Relaxed structures: ErSb on AlSb(110)

The contact is strained to fit the semiconductor's face, in one or more orientations, and the learned potential PET-MAD chose the terminations. DFT then relaxed each cell, with the semiconductor's middle held.

A periodic cell with two interfaces (Al28Er14Sb42), relaxed in r2SCAN:
84
Lattice="4.3701 6.1803 0 -4.3701 6.1803 0 2.1686 -3.109 46.1543" pbc="T T T"
Al 0 0 1.093
Al 0 6.18 1.093
Sb -2.185 7.725 1.093
Sb 2.185 7.725 1.093
Al -2.185 3.09 3.278
Al 2.185 3.09 3.278
Sb 0 4.635 3.278
Sb 0 10.816 3.278
Al 0 0 5.463
Al 0 6.18 5.463
Sb -2.185 7.725 5.463
Sb 2.185 7.725 5.463
Sb -0.002 4.633 7.647
Sb -0.001 10.813 7.647
Al 2.184 3.08 7.66
Al 2.184 9.26 7.66
Al -0.003 -0.006 9.831
Al -0.002 6.174 9.831
Sb -2.188 7.721 9.855
Sb 2.183 7.721 9.855
Sb -0.003 4.596 11.991
Sb 4.367 4.596 11.991
Al 2.182 3.054 12.071
Al 2.182 9.234 12.071
Al -0.004 6.114 14.162
Al 4.366 6.113 14.162
Sb 2.181 1.601 14.306
Sb 2.181 7.781 14.306
Sb -0.006 5.004 16.578
Sb 4.365 5.004 16.578
Er -0.005 1.953 16.668
Er -0.005 8.134 16.668
Er -2.19 5.082 18.734
Er 2.18 5.082 18.734
Sb 2.18 1.986 18.778
Sb 2.18 8.167 18.778
Er -0.005 1.981 20.949
Sb -0.005 5.071 20.925
Sb 4.365 5.071 20.925
Er -0.005 8.161 20.949
Sb 2.18 1.981 23.104
Er -2.189 5.072 23.103
Er 2.181 5.072 23.103
Sb 2.18 8.161 23.103
Er -0.005 1.978 25.255
Sb -0.005 5.067 25.277
Sb 4.365 5.067 25.277
Er -0.005 8.158 25.255
Sb 2.18 1.981 27.411
Sb 2.18 8.161 27.411
Er -2.19 5.077 27.454
Er 2.18 5.077 27.454
Er -0.005 1.944 29.513
Er -0.005 8.125 29.513
Sb -0.006 4.994 29.602
Sb 4.364 4.994 29.602
Sb 2.178 1.59 31.866
Sb 2.178 7.77 31.866
Al -0.008 6.104 32.012
Al 4.363 6.104 32.012
Al 2.176 3.041 34.097
Al 2.176 9.221 34.097
Sb -0.009 4.58 34.176
Sb 4.361 4.58 34.176
Sb 2.174 1.524 36.307
Al -0.011 6.159 36.332
Al 4.359 6.159 36.332
Sb 2.174 7.705 36.307
Al 2.171 3.063 38.498
Sb -0.014 4.615 38.511
Sb 4.356 4.615 38.511
Al 2.171 9.243 38.498
Sb 2.169 1.526 40.692
Al -0.016 6.161 40.692
Al 4.354 6.161 40.692
Sb 2.169 7.707 40.692
Al 2.169 3.071 42.877
Sb -0.016 4.616 42.877
Sb 4.354 4.616 42.877
Al 2.169 9.252 42.877
Al -0.016 -0.019 45.062
Sb 2.169 1.526 45.062
Al -0.016 6.161 45.062
Sb 2.169 7.707 45.062
